Relaxed point defects in AgCuIn2Te2Se2 (C2)

Each is one defect in a periodic cell, named by the atoms that it adds and removes. Nearby atoms may have rearranged, and its site needn't be the most stable one. Unless it was free, the lattice is the bulk crystal's, which may come from another functional.

Se in place of one Ag atom (Ag5Cu6In12Se13Te12, charge +1), loosely relaxed in r2SCAN+rVV10:
48
Lattice="-4.281 6.1016 8.742 -4.281 -6.1016 8.742 8.6203 0 8.6928" pbc="T T T"
In -0.044 0.055 4.46
Cu -2.111 -2.677 6.345
In -2.235 3.247 6.493
Se -0.062 -1.453 6.61
Te -2.124 -4.212 8.447
Te 2.237 1.728 8.481
In 4.341 -0.09 8.674
Ag 0.056 0.051 8.806
Te -2.087 1.75 8.852
Se -4.163 -5.561 9.541
Cu 2.174 -2.772 10.833
In 2.178 3.198 10.847
In -2.105 -2.81 10.919
Se -4.366 -1.451 10.887
Se 4.235 -1.509 10.854
Cu -2.093 3.296 10.9
Se -0.067 4.616 10.861
Se 0.161 -1.443 10.962
Se -4.198 4.479 11.168
Te 2.104 -4.395 12.827
Te -2.186 1.692 12.898
Te 6.385 1.726 12.854
Ag 4.272 -0.054 13.064
In 0.05 0.051 13.112
Ag -0.002 6.031 13.112
Te -2.076 -4.396 13.21
Ag -4.308 -0.063 13.162
Te -6.405 1.687 13.222
Te 2.236 1.758 13.22
In 2.234 -2.877 15.129
Cu -2.092 -2.79 15.204
Se -0.032 -1.504 15.227
In -2.123 3.201 15.23
Cu 2.326 3.385 15.196
Se -4.173 -1.556 15.302
Se 4.448 -1.459 15.278
Se 0.175 4.552 15.269
Se 4.262 4.767 15.266
Te 2.124 1.723 17.158
In -4.301 -0.047 17.423
Ag -0.018 -0.018 17.422
In 4.333 0.056 17.438
Te 2.176 -4.272 17.633
Te -2.14 1.709 17.588
In 2.137 3.117 19.547
Se 0.121 -1.46 19.617
Cu 2.185 -2.686 19.658
In 0.002 -0.018 21.795

Se in place of one Cu atom (Ag6Cu5In12Se13Te12, charge +1), loosely relaxed in r2SCAN+rVV10:
48
Lattice="-4.281 6.1016 8.742 -4.281 -6.1016 8.742 8.6203 0 8.6928" pbc="T T T"
In 0.042 0.02 4.267
Se -0.066 -1.436 6.447
Cu -2.071 -2.759 6.489
In -2.175 3.28 6.609
Te 2.095 1.663 8.443
Te -2.201 -4.377 8.48
In 4.359 0.031 8.599
Ag -0.022 -0.08 8.715
Te -2.073 1.718 8.897
In -1.904 -2.954 10.83
Se 4.286 -1.484 10.755
In 2.018 3.069 10.815
Cu -2.139 3.357 10.846
Cu 2.26 -2.782 10.856
Se 0.255 -1.457 10.928
Se -4.181 4.63 10.872
Se -0.093 4.634 10.853
Se -3.851 -1.176 11.017
Te 2.061 -4.347 12.871
Te 6.288 1.691 12.937
Te -2.127 1.807 12.888
Ag 4.12 -0.251 13.03
In 0.006 0.028 13.095
Ag -0.04 6.055 13.08
Te -2.1 -4.348 13.228
Te -6.426 1.743 13.232
Te 2.234 1.713 13.234
Ag -4.236 0.16 13.408
In 2.172 -2.924 15.25
Se -0.048 -1.46 15.238
Cu 2.214 3.305 15.25
Cu -2.057 -2.766 15.253
Se -4.148 -1.542 15.341
Se 4.471 -1.52 15.275
In -2.093 3.242 15.251
Se 0.17 4.589 15.25
Se 4.21 4.658 15.269
Te 2.115 1.665 17.225
Ag 4.184 -6.011 17.443
In -4.292 0.025 17.439
In 4.344 0.028 17.38
Ag -0.022 -0.066 17.499
Te -2.091 1.727 17.59
Te 2.123 -4.269 17.651
In 2.215 3.189 19.555
Se -0.091 -1.454 19.73
Se 2.39 -2.152 20.364
In -0.04 0.076 21.884

Se in place of one In atom (Ag6Cu6In11Se13Te12, charge +1), loosely relaxed in r2SCAN+rVV10:
48
Lattice="-4.281 6.1016 8.742 -4.281 -6.1016 8.742 8.6203 0 8.6928" pbc="T T T"
In 0.003 0.06 4.404
Cu -2.166 -2.726 6.472
Se -0.077 -1.458 6.537
In -2.169 3.271 6.498
Te -2.17 -4.309 8.528
Te 2.083 1.703 8.526
Ag -0.113 0.032 8.749
In 4.309 0.04 8.688
Ag -4.293 -6.062 8.782
Se -4.182 0.019 8.756
Te -2.152 1.835 8.95
Se 4.239 -1.537 10.783
In -2.138 -2.861 10.917
Cu 2.149 -2.776 10.85
Se 0.121 -1.456 10.928
In 2.18 3.202 10.872
Se -0.057 4.628 10.867
Se -4.391 -1.425 11.035
Cu -2.109 3.4 10.982
Se -4.164 4.681 10.97
Te 2.057 -4.375 12.86
Ag 4.306 -0.057 12.938
Te -2.194 1.729 12.936
Te 6.417 1.746 12.865
In 0.018 0.043 13.088
Ag -0.022 6.012 13.137
Te 2.235 1.722 13.23
Te -2.066 -4.362 13.273
Ag -4.31 -0.031 13.277
Te -6.399 1.73 13.253
Se 4.429 -1.481 15.122
In 2.183 -2.885 15.207
Se -0.039 -1.447 15.246
Se 4.246 4.704 15.237
Cu -2.052 -2.77 15.287
In -2.114 3.228 15.277
Cu 2.262 3.312 15.265
Se 0.184 4.569 15.325
Se -4.144 -1.536 15.393
Te 2.244 1.688 17.239
Ag 0.1 -0.02 17.488
In -4.272 0.066 17.478
Te 2.21 -4.332 17.596
Te -2.02 1.707 17.614
Cu 2.238 -2.735 19.621
In 2.246 3.242 19.607
Se 0.144 -1.488 19.676
In -0.014 0.062 21.788

Te in place of one Ag atom (Ag5Cu6In12Se12Te13, charge +3), loosely relaxed in r2SCAN+rVV10:
48
Lattice="-4.281 6.1016 8.742 -4.281 -6.1016 8.742 8.6203 0 8.6928" pbc="T T T"
In -0.032 0.128 4.6
Cu -2.159 -2.705 6.493
In -2.097 3.194 6.508
Se -0.094 -1.486 6.654
Te -2.081 -4.282 8.548
Te 2.198 1.763 8.504
In 4.24 -0.091 8.723
Ag 0.035 0.071 8.804
Te -4.138 6.004 8.765
Te -2.096 1.781 8.891
Cu 2.163 -2.754 10.883
Se 4.203 -1.473 10.917
Se -4.375 -1.416 10.887
Se 0.137 -1.446 10.944
In 2.195 3.193 10.885
Cu -2.128 3.375 10.894
Se -0.048 4.609 10.883
In -2.143 -2.765 11.048
Se -4.175 4.6 11.236
Te 2.074 -4.397 12.841
Te -2.19 1.743 12.883
Te 6.385 1.727 12.859
Ag -4.286 -0.025 13.13
Ag 4.281 -0.045 13.126
In 0.026 0.068 13.097
Ag -0.005 6.01 13.103
Te 2.235 1.746 13.246
Te -2.045 -4.386 13.292
Te -6.361 1.738 13.28
Se 4.216 4.621 14.979
In 2.2 -2.822 15.116
Cu -2.073 -2.743 15.246
Se -0.041 -1.445 15.241
In -2.133 3.19 15.246
Cu 2.183 3.36 15.209
Se -4.14 -1.499 15.276
Se 4.433 -1.456 15.321
Se 0.12 4.597 15.296
Te 2.118 1.792 17.232
Ag -0.004 0.019 17.447
In 4.312 0.095 17.436
In -4.182 -0.083 17.455
Te 2.185 -4.354 17.581
Te -2.113 1.748 17.626
Cu 2.276 -2.766 19.604
Se 0.19 -1.529 19.561
In 2.123 3.195 19.618
In 0.052 0.113 21.587

Te in place of one Ag atom (Ag5Cu6In12Se12Te13, charge +1), loosely relaxed in r2SCAN+rVV10:
48
Lattice="-4.281 6.1016 8.742 -4.281 -6.1016 8.742 8.6203 0 8.6928" pbc="T T T"
In -0.04 0.082 4.529
Cu -2.107 -2.649 6.319
In -2.241 3.273 6.482
Se -0.057 -1.445 6.657
Te -2.042 -4.185 8.414
Te 2.18 1.734 8.47
In 4.294 -0.069 8.658
Ag 0.016 0.059 8.847
Te -2.107 1.773 8.837
Te -4.145 -5.714 9.597
Cu 2.186 -2.757 10.807
Se 4.234 -1.482 10.846
In 2.175 3.198 10.838
In -2.101 -2.82 10.906
Se -4.364 -1.458 10.877
Cu -2.04 3.276 10.901
Se -0.058 4.635 10.853
Se 0.165 -1.449 10.972
Se -4.2 4.342 11.365
Te 2.098 -4.376 12.806
Te -2.167 1.674 12.899
Te 6.389 1.735 12.855
Ag -4.316 -0.048 13.138
In 0.066 0.04 13.118
Ag 4.278 -0.047 13.073
Ag 0.007 6.037 13.113
Te -2.063 -4.388 13.215
Te -6.432 1.678 13.228
Te 2.237 1.763 13.216
In 2.235 -2.877 15.115
Cu -2.095 -2.776 15.198
Se -0.028 -1.508 15.225
In -2.128 3.198 15.224
Cu 2.304 3.392 15.184
Se 4.24 4.767 15.222
Se -4.175 -1.54 15.284
Se 4.446 -1.458 15.277
Se 0.164 4.559 15.266
Te 2.134 1.733 17.146
In -4.252 -0.033 17.409
Ag 0.022 -0.031 17.409
In 4.333 0.058 17.437
Te 2.107 -4.246 17.606
Te -2.083 1.708 17.579
In 2.095 3.092 19.548
Se 0.116 -1.46 19.604
Cu 2.182 -2.673 19.663
In -0.024 -0.013 21.768

Te in place of one Ag atom (Ag5Cu6In12Se12Te13, charge +2, atomic moments summing to 0.7 μB), loosely relaxed in r2SCAN+rVV10:
48
Lattice="-4.281 6.1016 8.742 -4.281 -6.1016 8.742 8.6203 0 8.6928" pbc="T T T"
In -0.04 0.138 4.597
Cu -2.198 -2.707 6.494
In -2.083 3.178 6.493
Se -0.115 -1.504 6.634
Te -2.117 -4.319 8.534
Te 2.126 1.74 8.509
In 4.329 0.067 8.702
Ag -0.011 0.021 8.804
Te -3.792 5.591 8.756
Te -2.109 1.762 8.889
Cu 2.166 -2.711 10.865
Se -4.392 -1.391 10.892
Se 4.191 -1.403 10.866
In 2.18 3.2 10.867
Cu -2.087 3.33 10.918
Se -0.049 4.635 10.875
In -2.194 -2.799 11.015
Se 0.092 -1.474 10.95
Se -4.161 4.537 11.308
Te 6.388 1.737 12.829
Te 2.056 -4.321 12.856
Te -2.175 1.719 12.918
Ag -4.314 -0.005 13.139
In 0.029 0.038 13.105
Ag 4.275 -0.023 13.108
Ag 0.008 6.036 13.1
Te 2.209 1.755 13.237
Te -2.056 -4.375 13.292
Te -6.399 1.748 13.263
Se 4.237 4.596 14.942
In 2.176 -2.863 15.227
Cu 2.156 3.382 15.199
Cu -2.076 -2.746 15.265
Se -4.143 -1.484 15.287
Se -0.047 -1.446 15.259
Se 4.404 -1.435 15.305
In -2.115 3.22 15.262
Se 0.113 4.651 15.309
Te 2.116 1.826 17.234
In 4.288 0.097 17.427
In -4.183 -0.03 17.452
Ag 0.015 0.022 17.45
Te 2.312 -4.37 17.588
Te -2.08 1.765 17.633
Cu 2.252 -2.751 19.568
Se 0.169 -1.513 19.573
In 2.09 3.244 19.621
In -0.002 0.145 21.584

Te in place of one Cu atom (Ag6Cu5In12Se12Te13, charge +3), relaxed in r2SCAN+rVV10:
48
Lattice="-4.281 6.1016 8.742 -4.281 -6.1016 8.742 8.6203 0 8.6928" pbc="T T T"
In 0.082 -0.003 4.323
Ag 4.186 -0.075 4.415
Cu -2.015 -2.786 6.481
Se -0.052 -1.431 6.501
In -2.125 3.371 6.59
Te -2.15 -4.348 8.497
Te 2.101 1.748 8.488
In -4.222 0.132 8.628
Ag 0.015 -0.063 8.752
In 4.166 -0.048 8.769
Te -2.011 1.767 8.849
Ag -4.185 6.046 8.792
Cu -2.15 3.343 10.845
In -1.781 -2.987 10.866
Cu 2.267 -2.786 10.925
Se 4.298 -1.508 10.902
Se -3.841 -1.286 10.87
In 1.884 3.092 10.888
Se -4.192 4.604 10.94
Se -0.167 4.69 10.892
Se 0.297 -1.416 10.963
Te 2.003 -4.357 12.932
Te -2.19 1.772 12.872
Te 6.306 1.641 12.966
Ag 4.1 -0.159 13.115
In -0.021 0.06 13.113
Ag -4.276 -0.01 13.156
Te -2.104 -4.324 13.266
Te -6.387 1.686 13.258
Te 2.182 1.754 13.285
In 2.193 -2.699 15.142
In -2.106 3.226 15.245
Cu -2.067 -2.736 15.26
Se -4.111 -1.467 15.308
Se 4.549 -1.508 15.288
Se -0.075 -1.411 15.279
Cu 2.18 3.327 15.294
Se 0.162 4.625 15.343
Se 4.192 4.65 15.268
Te 2.117 1.677 17.249
Te 2.258 -4.439 17.469
In -4.256 0.042 17.455
Ag -0.022 -0.014 17.515
Te -2.087 1.771 17.622
Te 2.278 -2.502 19.598
In 2.223 3.157 19.596
Se -0.305 -1.358 19.727
In -0.055 0.132 21.936

Te in place of one Cu atom (Ag6Cu5In12Se12Te13, charge +1), loosely relaxed in r2SCAN+rVV10:
48
Lattice="-4.281 6.1016 8.742 -4.281 -6.1016 8.742 8.6203 0 8.6928" pbc="T T T"
In 0.042 0.003 4.275
Cu -2.051 -2.742 6.498
Se -0.053 -1.427 6.466
In -2.154 3.295 6.609
Te 2.105 1.659 8.435
Te -2.196 -4.395 8.457
In 4.348 0.006 8.582
In -4.228 0.055 8.641
Ag -0.021 -0.069 8.741
Te -2.05 1.754 8.896
In -1.853 -2.981 10.804
Se 4.302 -1.481 10.751
In 1.981 3.059 10.814
Cu 2.3 -2.788 10.878
Se 0.296 -1.472 10.926
Cu -2.156 3.326 10.901
Se -4.178 4.628 10.874
Se -0.127 4.624 10.872
Se -3.653 -1.079 10.964
Te 2.045 -4.327 12.896
Te -2.177 1.766 12.925
Ag 4.093 -0.262 13.027
Te 6.283 1.629 12.989
In -0.017 0.021 13.077
Ag -0.043 6.06 13.087
Te -2.111 -4.349 13.208
Te 2.21 1.704 13.224
Te -6.46 1.781 13.234
Ag -4.34 0.113 13.412
Cu -2.039 -2.782 15.24
Se -0.05 -1.458 15.23
Cu 2.212 3.287 15.247
Se 0.169 4.569 15.237
In 2.166 -2.914 15.27
Se 4.474 -1.531 15.27
In -2.098 3.234 15.254
Se 4.207 4.641 15.268
Se -4.12 -1.546 15.362
Te 2.123 1.647 17.226
Ag 4.192 -6.027 17.437
In -4.286 0.013 17.46
Ag -0.048 -0.042 17.454
Te 2.106 -4.311 17.638
Te -2.11 1.741 17.604
In 2.222 3.196 19.541
Se -0.203 -1.386 19.717
Te 2.437 -2.051 20.336
In -0.069 0.095 21.912

Te in place of one Cu atom (Ag6Cu5In12Se12Te13, charge +2, atomic moments summing to 0.7 μB), relaxed in r2SCAN+rVV10:
48
Lattice="-4.281 6.1016 8.742 -4.281 -6.1016 8.742 8.6203 0 8.6928" pbc="T T T"
In -0.067 0.042 4.43
Cu -2.047 -2.845 6.498
Se -0.076 -1.483 6.55
In -2.099 3.278 6.482
Te -2.121 -4.423 8.514
Te 2.111 1.706 8.511
In -4.119 0.148 8.587
Ag -0.018 -0.064 8.775
In 4.257 0.009 8.808
Te -1.984 1.846 8.852
Ag -4.146 5.951 8.862
Se -3.868 -1.296 10.812
In -1.863 -3.062 10.906
Cu 2.25 -2.768 10.879
Se 4.273 -1.477 10.931
In 1.827 3.025 10.921
Cu -2.209 3.38 10.874
Se -0.191 4.673 10.886
Se 0.224 -1.469 10.965
Se -4.26 4.599 11.055
Te 2.029 -4.313 12.919
Te 6.374 1.75 12.853
Te -2.162 1.785 12.88
Ag -4.222 -0.027 13.123
In -0.034 0.007 13.132
Ag 4.288 -0.043 13.149
Ag -0.006 6.009 13.146
Te -2.097 -4.43 13.293
Te -6.391 1.615 13.265
Te 2.182 1.683 13.308
Cu -2.095 -2.799 15.25
In 2.201 -2.758 15.186
In -2.096 3.253 15.248
Se -4.102 -1.481 15.288
Se -0.091 -1.477 15.29
Se 4.541 -1.529 15.278
Cu 2.168 3.334 15.262
Se 4.204 4.618 15.307
Se 0.176 4.656 15.375
Te 2.187 1.714 17.249
In -4.193 0.003 17.44
Ag 0.089 -0.028 17.478
Te 2.34 -4.373 17.555
Te -2.025 1.759 17.601
Te 2.11 -1.995 19.137
In 2.169 3.155 19.637
Se -0.515 -1.271 19.742
In -0.097 0.104 21.987

Te in place of one In atom (Ag6Cu6In11Se12Te13, charge +1), relaxed in r2SCAN+rVV10:
48
Lattice="-4.281 6.1016 8.742 -4.281 -6.1016 8.742 8.6203 0 8.6928" pbc="T T T"
Ag -0.019 0.027 0.046
In -0.008 0.066 4.418
Cu -2.167 -2.746 6.466
Se -0.101 -1.451 6.548
In -2.156 3.298 6.487
Te -2.185 -4.306 8.533
Te 2.095 1.699 8.531
Te -4.124 -0.129 8.738
In 4.318 0.044 8.689
Ag -0.12 0.039 8.754
Te -2.078 1.937 8.954
Cu 2.134 -2.763 10.831
Se 4.239 -1.547 10.763
In -2.112 -2.903 10.947
Se 0.111 -1.447 10.929
In 2.185 3.213 10.865
Se -0.036 4.659 10.88
Cu -2.093 3.451 11.015
Se -4.164 4.691 10.985
Se -4.373 -1.484 11.158
Te 2.049 -4.398 12.812
Ag 4.268 -0.027 12.875
Te 6.401 1.733 12.885
Te -2.188 1.754 12.933
In 0.011 0.05 13.091
Te -6.388 1.714 13.24
Te 2.221 1.742 13.229
Ag -0.025 6.005 13.16
Te -2.067 -4.381 13.301
Ag -4.278 0.006 13.336
Se 4.385 -1.557 14.985
In 2.132 -2.939 15.168
Se -0.041 -1.443 15.247
Cu 2.267 3.342 15.247
Se 4.254 4.72 15.231
Cu -2.046 -2.772 15.298
In -2.13 3.246 15.278
Se 0.179 4.57 15.334
Se -4.128 -1.529 15.41
Te 2.217 1.718 17.23
Ag 0.084 -0.02 17.49
In -4.282 0.077 17.483
Te 2.219 -4.327 17.589
Te -2.037 1.714 17.6
Cu 2.232 -2.758 19.631
In 2.25 3.246 19.613
Se 0.159 -1.492 19.667
In -0.008 0.061 21.774

Ag in place of one Se atom (Ag7Cu6In12Se11Te12, charge +1), relaxed in r2SCAN+rVV10:
48
Lattice="-4.281 6.1016 8.742 -4.281 -6.1016 8.742 8.6203 0 8.6928" pbc="T T T"
In 0.065 0.074 4.306
Cu -2.126 -2.747 6.436
Se -0.084 -1.418 6.451
In -2.192 3.249 6.635
Te -2.197 -4.259 8.518
Te 2.099 1.761 8.505
Ag -0.003 -0.016 8.696
In 4.3 0.077 8.713
Ag -4.263 -6.07 8.821
Te -2.135 1.665 8.923
In -4.267 -0.191 9.104
Cu -2.159 3.345 10.847
In -2.107 -2.712 10.873
Cu 2.216 -2.704 10.9
Se 0.182 -1.391 10.93
Se 4.25 -1.376 10.903
In 2.019 3.245 10.864
Se -4.209 4.626 10.943
Se -0.161 4.7 10.879
Ag -4.771 -1.976 11.158
Te 6.563 1.955 12.836
Te 2.105 -4.293 12.914
Te -2.169 1.745 12.873
In 0.054 0.089 13.09
Ag 4.433 0.106 13.12
Ag 0.031 6.067 13.144
Te -2.041 -4.289 13.211
Ag -4.229 -0.036 13.222
Te -6.347 1.688 13.203
Te 2.257 1.785 13.226
In 2.251 -2.716 15.2
Se -0.055 -1.415 15.224
In -2.134 3.254 15.235
Cu -2.085 -2.744 15.252
Se 4.519 -1.356 15.338
Cu 2.235 3.353 15.263
Se 0.158 4.618 15.34
Se 4.229 4.704 15.27
Se -4.178 -1.493 15.375
Te 2.259 1.681 17.249
Ag 0.017 0.13 17.359
Te 2.246 -4.28 17.548
In -4.306 0.118 17.482
Te -2.104 1.817 17.615
Cu 1.445 -2.967 19.501
In 2.142 3.225 19.549
Se -0.117 -1.284 19.616
In -0.006 0.096 21.867

Ag in place of one Se atom (Ag7Cu6In12Se11Te12, charge -1), relaxed in r2SCAN+rVV10:
48
Lattice="-4.281 6.1016 8.742 -4.281 -6.1016 8.742 8.6203 0 8.6928" pbc="T T T"
In 0.133 0.094 4.353
Cu -2.163 -2.891 6.487
Se -0.135 -1.448 6.476
In -2.149 3.183 6.636
Te 2.073 1.744 8.545
In 4.248 0.002 8.677
Ag -4.105 -5.968 8.848
Te -2.174 -4.022 8.822
Ag -0.076 -0.007 8.76
Te -2.324 1.526 8.864
Cu -2.192 3.256 10.74
Se -0.203 4.632 10.809
Cu 2.303 -2.762 10.876
Se 4.314 -1.42 10.889
In 2.016 3.241 10.881
Se 0.313 -1.401 11.002
Se -4.159 4.66 10.958
Ag -4.874 -2.096 11.109
In -2.184 -2.363 11.415
Te 6.616 1.975 12.757
Te 2.214 -4.412 12.851
Ag -3.785 -0.377 12.937
Te -2.059 1.76 12.863
Ag 4.481 0.112 13.04
In 0.199 0.126 13.108
Ag 0.144 5.946 13.053
Te -6.08 1.544 13.238
Te 2.362 1.857 13.281
Te -1.883 -4.454 13.381
In 2.255 -2.796 15.114
Se -0.026 -1.434 15.218
Se 4.5 -1.438 15.171
In -2.177 3.252 15.226
Cu -2.139 -2.715 15.282
Cu 2.264 3.465 15.272
Se 0.116 4.588 15.301
Se 4.314 4.74 15.306
Se -4.213 -1.426 15.38
Te 2.198 1.848 17.236
Ag 0.078 0.134 17.349
Te 2.2 -4.412 17.441
In -4.427 0.195 17.499
Te -2.11 1.77 17.576
In 3.971 -0.375 17.716
Cu 1.409 -2.999 19.329
Se -0.122 -1.3 19.611
In 2.237 3.196 19.643
In 0.178 0.079 21.87

Ag in place of one Se atom (Ag7Cu6In12Se11Te12, charge -3), relaxed in r2SCAN+rVV10:
48
Lattice="-4.281 6.1016 8.742 -4.281 -6.1016 8.742 8.6203 0 8.6928" pbc="T T T"
Ag 4.205 -0.031 4.376
In 0.174 0.077 4.4
Se -0.068 -1.458 6.525
Cu -2.175 -2.789 6.593
In -2.062 3.21 6.596
Te 2.042 1.674 8.473
In 4.255 0.029 8.669
In -4.179 -0.639 8.847
Te -2.213 1.622 8.839
Te -2.224 -3.928 8.88
Ag -0.075 -0.087 8.879
Se 4.206 -1.499 10.793
Cu -2.14 3.276 10.801
In 2.045 3.318 10.78
Se -0.218 4.7 10.84
Cu 2.155 -2.81 10.852
Se 0.125 -1.533 11.046
Se -4.1 4.691 10.952
In -2.845 -1.884 11.313
Te 2.183 -4.508 12.818
Ag 4.27 0.074 12.903
Te -2.082 1.745 12.901
Te 6.502 1.704 12.915
Te -2.042 -4.234 13.098
In 0.154 0.034 13.077
Ag -4.059 -0.153 13.232
Te 2.232 1.857 13.216
Te -6.175 1.786 13.284
Se 4.381 -1.534 14.962
In 2.178 -2.923 15.116
Cu -2.015 -2.816 15.228
Se 4.336 4.685 15.238
Se -0.005 -1.436 15.28
In -2.12 3.228 15.267
Cu 2.269 3.372 15.293
Se 0.158 4.602 15.289
Se -4.105 -1.473 15.479
Te 2.395 1.748 17.259
Te 2.259 -4.452 17.496
Ag -8.302 0.087 17.482
In -4.562 0.214 17.499
Ag 0.187 0.15 17.48
Te -2.118 1.674 17.576
Cu 1.878 -3.056 19.539
Se 0.11 -1.469 19.626
In 2.252 3.284 19.554
Ag 2.936 -0.74 19.856
In 0.247 0.049 21.804

Ag in place of one Se atom (Ag7Cu6In12Se11Te12, charge -2, atomic moments summing to 0.6 μB), relaxed in r2SCAN+rVV10:
48
Lattice="-4.281 6.1016 8.742 -4.281 -6.1016 8.742 8.6203 0 8.6928" pbc="T T T"
In 0.156 0.067 4.391
Cu -2.117 -2.894 6.495
Se -0.094 -1.481 6.503
In -2.127 3.232 6.615
Te 2.046 1.709 8.47
In 4.228 0.025 8.685
Ag -4.092 -6.03 8.809
Te -2.252 -3.986 8.819
Ag -0.078 -0.051 8.814
Te -2.274 1.586 8.833
Cu -2.173 3.257 10.755
In 2.087 3.336 10.768
Se -0.221 4.661 10.848
Cu 2.186 -2.758 10.852
Se 4.22 -1.442 10.854
Se 0.139 -1.498 10.998
Se -4.133 4.661 10.964
In -2.686 -2.085 11.307
Ag -5.407 -1.072 11.295
Te 2.194 -4.445 12.822
Te 6.499 1.714 12.942
Te -2.037 1.773 12.884
In 0.191 0.063 13.046
Ag 4.308 0.012 13.068
Ag -0.015 6.078 13.057
Te -2.015 -4.283 13.174
Te -6.101 1.624 13.17
Te 2.295 1.865 13.178
Ag -3.811 -0.235 13.306
In 2.209 -2.896 15.143
Se 4.457 -1.559 15.128
Cu -2.056 -2.751 15.235
Se 0.005 -1.426 15.233
Cu 2.227 3.49 15.151
Se 4.301 4.738 15.239
In -2.13 3.237 15.256
Se 0.103 4.66 15.264
Se -4.157 -1.454 15.549
Te 2.207 1.908 17.138
Ag 0.138 0.119 17.42
Te 2.223 -4.455 17.5
In 4.092 -0.311 17.556
In -4.499 0.252 17.585
Te -2.1 1.721 17.59
In 2.214 3.265 19.545
Cu 1.746 -3.145 19.563
Se 0.153 -1.422 19.606
In 0.199 0.068 21.798

Ag in place of one Te atom (Ag7Cu6In12Se12Te11, charge +1), relaxed in r2SCAN+rVV10:
48
Lattice="-4.281 6.1016 8.742 -4.281 -6.1016 8.742 8.6203 0 8.6928" pbc="T T T"
Ag 4.182 -0.012 4.404
In -0.356 0.185 4.378
In -2.095 3.037 6.31
Se -0.087 -1.405 6.507
Cu -2.07 -2.762 6.563
Te 2.097 1.739 8.499
Te -2.176 -4.371 8.555
In 4.284 0.047 8.717
Ag -0.076 -0.018 8.769
In -4.271 0.091 8.772
Ag -4.213 5.97 8.781
Te -2.11 1.837 8.866
In -2.083 -2.895 10.922
Cu 2.226 -2.79 10.924
Se 4.272 -1.467 10.878
Se -4.306 -1.406 10.948
In 2.156 3.189 10.866
Cu -2.12 3.401 10.946
Se -0.035 4.659 10.894
Se 0.171 -1.476 10.966
Se -4.204 4.642 11.026
Ag 6.176 1.897 12.502
Te -2.092 1.739 12.917
Te 2.068 -4.365 12.961
Ag 4.336 -0.146 13.111
In 0.115 0.034 13.118
Te -2.238 -4.399 13.247
Ag -4.245 0.025 13.224
Te -6.373 1.746 13.29
Te 2.371 1.742 13.253
Cu -2.072 -2.761 15.215
Se 4.338 4.596 15.224
In 2.217 -2.87 15.328
Se -4.167 -1.543 15.309
Se -0.031 -1.469 15.269
Se 4.498 -1.473 15.344
In -2.11 3.281 15.255
Cu 2.273 3.366 15.255
Se 0.189 4.628 15.329
Te 2.112 1.725 17.238
In -4.281 0.007 17.441
Ag 0.008 -0.051 17.513
Te -2.08 1.743 17.618
Te 2.297 -4.447 17.705
Cu 2.233 -2.455 19.282
In 2.22 3.181 19.598
Se 0.137 -1.485 19.745
In 0.02 0.082 21.885

Ag in place of one Te atom (Ag7Cu6In12Se12Te11, charge -1), relaxed in r2SCAN+rVV10:
48
Lattice="-4.281 6.1016 8.742 -4.281 -6.1016 8.742 8.6203 0 8.6928" pbc="T T T"
Ag -0.065 -0.096 0.165
In -0.8 -0.131 4.363
Ag 3.994 0.09 4.464
In -2.187 3.333 5.886
Cu -2.057 -2.807 6.618
Se -0.062 -1.457 6.59
Te 2.098 1.725 8.528
Te -2.063 1.945 8.538
Te -2.226 -4.404 8.628
In -4.154 0.189 8.711
Ag -0.13 0.01 8.832
In 4.284 0.012 8.789
Cu -2.037 3.296 10.75
Se 4.241 -1.515 10.926
Se -4.292 -1.237 10.923
In 2.155 3.183 10.916
In -2.194 -2.919 11.005
Cu 2.156 -2.763 10.992
Se 0.07 -1.492 10.992
Se -4.159 4.474 11.013
Se -0.037 4.664 10.967
Ag 6.309 2.014 12.23
Te -2.018 1.789 12.891
Te 1.943 -4.293 13.07
In 0.142 0.035 13.14
Te -2.58 -4.492 13.25
Ag 4.918 -0.149 13.162
Te 2.524 1.586 13.213
Ag -4.204 0.14 13.283
Te -6.446 1.741 13.285
Cu 2.227 3.291 15.149
Cu -2.187 -2.829 15.174
Se -0.126 -1.516 15.254
In -2.115 3.28 15.278
Se 0.18 4.641 15.342
Se 4.156 4.722 15.3
Se 4.474 -1.506 15.37
Se -4.139 -1.424 15.371
In 2.172 -2.826 15.469
Te 2.107 1.677 17.177
Ag -0.063 -0.015 17.427
In -4.273 0.024 17.513
Te -2.108 1.791 17.668
Te 2.218 -4.343 17.928
Cu 2.179 -2.138 19.317
In 2.21 3.141 19.54
Se -0.005 -1.314 19.73
In -0.118 0.139 21.948

Ag in place of one Te atom (Ag7Cu6In12Se12Te11, charge -3), loosely relaxed in r2SCAN+rVV10:
48
Lattice="-4.281 6.1016 8.742 -4.281 -6.1016 8.742 8.6203 0 8.6928" pbc="T T T"
Ag -0.106 0.003 0.243
In -0.921 -0.119 4.395
Ag 3.979 0.127 4.433
In -2.279 3.376 6.001
Cu -2.048 -2.737 6.608
Se 0 -1.457 6.571
Te 2.206 1.773 8.488
Te -2.2 -4.373 8.635
Te -2.083 1.932 8.578
In -4.155 0.108 8.654
Ag -0.037 0.104 8.732
In 4.443 0.098 8.851
Cu 2.123 -2.709 10.696
Cu -2.026 3.305 10.735
Se 4.227 -1.574 10.885
Se 0.089 -1.42 10.898
In 2.241 3.238 10.875
Se -0.013 4.641 10.926
In -2.169 -2.87 11.016
Se -4.239 -1.172 10.979
Se -4.16 4.47 11.054
Ag 5.987 1.931 12.509
Te 1.865 -4.316 12.644
Te -1.964 1.778 12.812
In 0.203 0.018 13.133
Te -2.623 -4.474 13.22
Te 2.585 1.646 13.195
Ag 4.741 -0.402 13.257
Te -6.464 1.742 13.292
Ag -4.17 0.198 13.358
Cu -2.158 -2.769 15.106
Se -0.066 -1.573 15.137
In -2.054 3.307 15.162
Cu 2.257 3.352 15.164
Se 0.217 4.728 15.35
Se 4.117 4.882 15.321
Se -4.178 -1.443 15.377
In 2.059 -3.457 15.527
Se 4.388 -1.67 15.476
Te 2.136 1.682 17.161
Ag -0.032 -0.072 17.266
In -4.262 0.044 17.501
Te -2.067 1.767 17.482
Te 2.241 -4.385 18.553
In 2.229 3.128 19.54
Cu 2.242 -2.114 19.734
Se 0.05 -1.226 19.671
In -0.233 0.219 21.874
